Relaxed structures from a DFT study of atomic O adsorbed on Rh(111) precovered with 6.0 CO per nm²

They can include metastable forms and reference structures, such as a clean host or a free molecule. Learned potentials proposed many of the starting structures, and made any amorphous part.

A slab (C6O7Rh64), relaxed in rev-vdW-DF2 with the first 32 atoms held:
77
Lattice="10.7803 0 0 -5.3901 9.336 0 0 0 22.5" pbc="T T F"
Rh 0 1.556 6
Rh 2.695 1.556 6
Rh 5.39 1.556 6
Rh 8.085 1.556 6
Rh -1.347 3.89 6
Rh 1.347 3.89 6
Rh 4.043 3.89 6
Rh 6.738 3.89 6
Rh -2.695 6.224 6
Rh 0 6.224 6
Rh 2.695 6.224 6
Rh 5.39 6.224 6
Rh -4.043 8.558 6
Rh -1.348 8.558 6
Rh 1.348 8.558 6
Rh 4.043 8.558 6
Rh 1.347 0.778 8.2
Rh 4.043 0.778 8.2
Rh 6.738 0.778 8.2
Rh 9.433 0.778 8.2
Rh 0 3.112 8.2
Rh 2.695 3.112 8.2
Rh 5.39 3.112 8.2
Rh 8.085 3.112 8.2
Rh -1.347 5.446 8.2
Rh 1.347 5.446 8.2
Rh 4.043 5.446 8.2
Rh 6.738 5.446 8.2
Rh -2.695 7.78 8.2
Rh 0 7.78 8.2
Rh 2.695 7.78 8.2
Rh 5.39 7.78 8.2
Rh -2.694 4.667 10.349
Rh 1.343 7.007 10.323
Rh 10.778 0.002 10.357
Rh 1.35 2.334 10.363
Rh 4.041 2.339 10.359
Rh 6.727 2.335 10.366
Rh 9.426 2.342 10.369
Rh -0.003 4.676 10.365
Rh 2.702 4.671 10.376
Rh 5.388 4.666 10.366
Rh -1.349 7.023 10.399
Rh 4.037 7.003 10.379
Rh 6.733 7.008 10.369
Rh -2.697 9.33 10.361
Rh 0.006 9.33 10.376
Rh 2.691 9.333 10.381
Rh -1.363 3.962 12.516
Rh 2.691 1.561 12.585
Rh 5.374 1.562 12.582
Rh 1.314 3.868 12.577
Rh 4.038 3.911 12.578
Rh 6.76 3.872 12.592
Rh -2.702 6.199 12.593
Rh -0.017 6.197 12.607
Rh -4.049 8.538 12.583
Rh 1.336 8.531 12.578
Rh 4.043 8.612 12.565
Rh -0.017 1.557 12.669
Rh 8.076 1.551 12.676
Rh 2.684 6.223 12.664
Rh 5.371 6.218 12.656
Rh -1.368 8.601 12.68
O 1.267 7.026 13.856
C 1.357 2.349 14.009
C 6.712 2.362 14.02
C 6.722 6.99 14.009
C 9.435 0.768 14.085
C 4.066 5.394 14.068
C -1.334 8.872 14.513
O 1.469 2.405 15.184
O 6.59 2.395 15.195
O 4.019 5.309 15.242
O -3.959 7.059 15.185
O 9.431 0.639 15.256
O -1.301 9.019 15.652

A slab (C6O7Rh64), relaxed in rev-vdW-DF2 with the first 32 atoms held:
77
Lattice="10.7803 0 0 -5.3901 9.336 0 0 0 22.5" pbc="T T F"
Rh 0 1.556 6
Rh 2.695 1.556 6
Rh 5.39 1.556 6
Rh 8.085 1.556 6
Rh -1.347 3.89 6
Rh 1.347 3.89 6
Rh 4.043 3.89 6
Rh 6.738 3.89 6
Rh -2.695 6.224 6
Rh 0 6.224 6
Rh 2.695 6.224 6
Rh 5.39 6.224 6
Rh -4.043 8.558 6
Rh -1.348 8.558 6
Rh 1.348 8.558 6
Rh 4.043 8.558 6
Rh 1.347 0.778 8.2
Rh 4.043 0.778 8.2
Rh 6.738 0.778 8.2
Rh 9.433 0.778 8.2
Rh 0 3.112 8.2
Rh 2.695 3.112 8.2
Rh 5.39 3.112 8.2
Rh 8.085 3.112 8.2
Rh -1.347 5.446 8.2
Rh 1.347 5.446 8.2
Rh 4.043 5.446 8.2
Rh 6.738 5.446 8.2
Rh -2.695 7.78 8.2
Rh 0 7.78 8.2
Rh 2.695 7.78 8.2
Rh 5.39 7.78 8.2
Rh 1.332 7.003 10.328
Rh 0 0.004 10.365
Rh 2.693 0.005 10.354
Rh 1.35 2.332 10.36
Rh 4.039 2.337 10.366
Rh 6.735 2.336 10.366
Rh 9.422 2.342 10.365
Rh -2.685 4.671 10.367
Rh 0.007 4.674 10.391
Rh 2.673 4.678 10.37
Rh 5.387 4.666 10.363
Rh -1.35 7.003 10.419
Rh 4.039 6.997 10.362
Rh 6.739 6.997 10.37
Rh -0.002 9.322 10.377
Rh 2.692 9.332 10.37
Rh 2.679 1.564 12.506
Rh 5.35 6.227 12.519
Rh 0.001 1.562 12.609
Rh 5.376 1.567 12.598
Rh 8.054 1.554 12.608
Rh -1.369 3.897 12.602
Rh 4.027 3.909 12.606
Rh 6.693 3.908 12.598
Rh -0.025 6.209 12.592
Rh 2.722 6.227 12.588
Rh -4.049 8.556 12.598
Rh 1.357 8.615 12.594
Rh 4.035 8.556 12.578
Rh 1.353 3.859 12.675
Rh -2.727 6.223 12.677
Rh -1.381 8.597 12.674
O 1.347 7.026 13.775
C 5.376 3.131 14.007
C 5.397 9.315 13.963
C 8.817 2.681 14.095
C 1.415 3.768 14.519
C -2.925 6.057 14.51
C -1.379 8.922 14.494
O 5.383 9.301 15.149
O 5.368 3.12 15.191
O 8.848 2.667 15.269
O -1.383 9.095 15.632
O 1.45 3.713 15.668
O -3.03 5.967 15.653

A slab (C6O7Rh64), relaxed in rev-vdW-DF2 with the first 32 atoms held:
77
Lattice="10.7803 0 0 -5.3901 9.336 0 0 0 22.5" pbc="T T F"
Rh 0 1.556 6
Rh 2.695 1.556 6
Rh 5.39 1.556 6
Rh 8.085 1.556 6
Rh -1.347 3.89 6
Rh 1.347 3.89 6
Rh 4.043 3.89 6
Rh 6.738 3.89 6
Rh -2.695 6.224 6
Rh 0 6.224 6
Rh 2.695 6.224 6
Rh 5.39 6.224 6
Rh -4.043 8.558 6
Rh -1.348 8.558 6
Rh 1.348 8.558 6
Rh 4.043 8.558 6
Rh 1.347 0.778 8.2
Rh 4.043 0.778 8.2
Rh 6.738 0.778 8.2
Rh 9.433 0.778 8.2
Rh 0 3.112 8.2
Rh 2.695 3.112 8.2
Rh 5.39 3.112 8.2
Rh 8.085 3.112 8.2
Rh -1.347 5.446 8.2
Rh 1.347 5.446 8.2
Rh 4.043 5.446 8.2
Rh 6.738 5.446 8.2
Rh -2.695 7.78 8.2
Rh 0 7.78 8.2
Rh 2.695 7.78 8.2
Rh 5.39 7.78 8.2
Rh 1.342 7.006 10.328
Rh 2.701 0.002 10.354
Rh 8.082 0.001 10.384
Rh 10.779 0 10.359
Rh -1.35 2.337 10.374
Rh 1.342 2.339 10.36
Rh 4.04 2.337 10.377
Rh 6.736 2.338 10.365
Rh -2.693 4.665 10.368
Rh -0.008 4.669 10.376
Rh 2.696 4.67 10.361
Rh 5.392 4.659 10.351
Rh -4.048 7.011 10.367
Rh -1.349 7.004 10.386
Rh 4.037 7.008 10.37
Rh 0.003 9.331 10.377
Rh 4.035 3.958 12.52
Rh -1.361 3.937 12.577
Rh 1.365 3.863 12.576
Rh 6.702 3.871 12.582
Rh 2.703 6.206 12.601
Rh 5.371 6.207 12.587
Rh -4.046 8.534 12.586
Rh 1.339 8.524 12.581
Rh -1.371 8.615 12.568
Rh 4.053 8.589 12.572
Rh -0.009 1.561 12.658
Rh 2.689 1.558 12.678
Rh 5.384 1.551 12.667
Rh 8.08 1.558 12.663
Rh -2.701 6.224 12.67
Rh -0.004 6.217 12.67
O 1.428 7.031 13.854
C 6.698 7.012 14.016
C 4.032 0.753 14.087
C 9.435 0.755 14.073
C 1.347 2.362 14.06
C 6.734 2.372 14.059
C -1.383 5.419 14.078
O 9.431 0.63 15.244
O 1.331 2.495 15.231
O 6.739 2.491 15.232
O 6.597 7.074 15.191
O 4.038 0.632 15.258
O -1.348 5.321 15.251

A slab (C6O7Rh64), relaxed in rev-vdW-DF2 with the first 32 atoms held:
77
Lattice="10.7803 0 0 -5.3901 9.336 0 0 0 22.5" pbc="T T F"
Rh 0 1.556 6
Rh 2.695 1.556 6
Rh 5.39 1.556 6
Rh 8.085 1.556 6
Rh -1.347 3.89 6
Rh 1.347 3.89 6
Rh 4.043 3.89 6
Rh 6.738 3.89 6
Rh -2.695 6.224 6
Rh 0 6.224 6
Rh 2.695 6.224 6
Rh 5.39 6.224 6
Rh -4.043 8.558 6
Rh -1.348 8.558 6
Rh 1.348 8.558 6
Rh 4.043 8.558 6
Rh 1.347 0.778 8.2
Rh 4.043 0.778 8.2
Rh 6.738 0.778 8.2
Rh 9.433 0.778 8.2
Rh 0 3.112 8.2
Rh 2.695 3.112 8.2
Rh 5.39 3.112 8.2
Rh 8.085 3.112 8.2
Rh -1.347 5.446 8.2
Rh 1.347 5.446 8.2
Rh 4.043 5.446 8.2
Rh 6.738 5.446 8.2
Rh -2.695 7.78 8.2
Rh 0 7.78 8.2
Rh 2.695 7.78 8.2
Rh 5.39 7.78 8.2
Rh 9.426 2.335 10.342
Rh 0.003 0.004 10.382
Rh 1.345 2.332 10.357
Rh 4.042 2.341 10.359
Rh 6.736 2.328 10.37
Rh -2.689 4.669 10.386
Rh -0.006 4.679 10.351
Rh 2.684 4.665 10.382
Rh 5.391 4.672 10.367
Rh -1.35 7.021 10.368
Rh 1.345 7.008 10.365
Rh 4.034 7.013 10.365
Rh 6.734 7.002 10.369
Rh -2.701 9.331 10.356
Rh -0.002 9.333 10.377
Rh 2.693 9.33 10.376
Rh -4.053 8.614 12.52
Rh -0.016 1.562 12.593
Rh 2.728 1.552 12.609
Rh 5.388 1.56 12.592
Rh 8.06 1.556 12.592
Rh -1.317 3.909 12.583
Rh 3.989 3.924 12.588
Rh -2.693 6.21 12.586
Rh -0.029 6.244 12.581
Rh 2.702 6.224 12.586
Rh 5.38 6.218 12.599
Rh 1.344 8.566 12.582
Rh 1.33 3.868 12.662
Rh 6.738 3.901 12.651
Rh -1.389 8.573 12.667
Rh 4.075 8.579 12.669
O -0.082 3.09 13.872
C 1.328 6.993 13.946
C 6.733 2.297 14.007
C 2.904 2.996 14.049
C 6.709 5.441 14.035
C 4.196 8.623 14.517
C -1.567 8.677 14.508
O 1.327 6.994 15.133
O 6.723 2.199 15.186
O 2.885 3.003 15.227
O 6.723 5.567 15.209
O -1.666 8.735 15.652
O 4.277 8.652 15.663

A slab (C6O7Rh64), relaxed in rev-vdW-DF2 with the first 32 atoms held:
77
Lattice="10.7803 0 0 -5.3901 9.336 0 0 0 22.5" pbc="T T F"
Rh 0 1.556 6
Rh 2.695 1.556 6
Rh 5.39 1.556 6
Rh 8.085 1.556 6
Rh -1.347 3.89 6
Rh 1.347 3.89 6
Rh 4.043 3.89 6
Rh 6.738 3.89 6
Rh -2.695 6.224 6
Rh 0 6.224 6
Rh 2.695 6.224 6
Rh 5.39 6.224 6
Rh -4.043 8.558 6
Rh -1.348 8.558 6
Rh 1.348 8.558 6
Rh 4.043 8.558 6
Rh 1.347 0.778 8.2
Rh 4.043 0.778 8.2
Rh 6.738 0.778 8.2
Rh 9.433 0.778 8.2
Rh 0 3.112 8.2
Rh 2.695 3.112 8.2
Rh 5.39 3.112 8.2
Rh 8.085 3.112 8.2
Rh -1.347 5.446 8.2
Rh 1.347 5.446 8.2
Rh 4.043 5.446 8.2
Rh 6.738 5.446 8.2
Rh -2.695 7.78 8.2
Rh 0 7.78 8.2
Rh 2.695 7.78 8.2
Rh 5.39 7.78 8.2
Rh 1.349 6.996 10.325
Rh 2.698 0.001 10.361
Rh 5.387 0.005 10.383
Rh 8.074 0.001 10.368
Rh -1.35 2.338 10.359
Rh 1.341 2.337 10.358
Rh 4.035 2.339 10.367
Rh 6.733 2.332 10.369
Rh 0.001 4.674 10.387
Rh 2.702 4.671 10.384
Rh 5.388 4.664 10.367
Rh 8.072 4.672 10.364
Rh -1.338 6.996 10.359
Rh 4.039 6.998 10.376
Rh 6.735 6.995 10.375
Rh 5.388 9.333 10.357
Rh 8.071 1.516 12.593
Rh -0.056 1.58 12.586
Rh 2.694 1.554 12.582
Rh 5.397 1.566 12.594
Rh 1.338 3.855 12.587
Rh 6.726 3.909 12.59
Rh -2.664 6.21 12.589
Rh 2.671 6.232 12.588
Rh 5.365 6.237 12.585
Rh -0.007 6.268 12.592
Rh -1.401 8.55 12.582
Rh 4.077 8.588 12.591
Rh -1.355 3.892 12.662
Rh 4.035 3.895 12.662
Rh -4.057 8.561 12.66
Rh 1.34 8.558 12.664
O 1.339 6.926 13.867
C 2.702 0.011 14.013
C 6.721 0.839 14.033
C 0.007 3.088 14.037
C 8.047 4.674 14.016
C 5.369 7.786 14.037
C 4.059 3.816 14.517
O 2.793 0.088 15.189
O 6.715 0.9 15.212
O 0.103 3.05 15.213
O 7.953 4.726 15.193
O 5.274 7.714 15.212
O 4.072 3.775 15.665
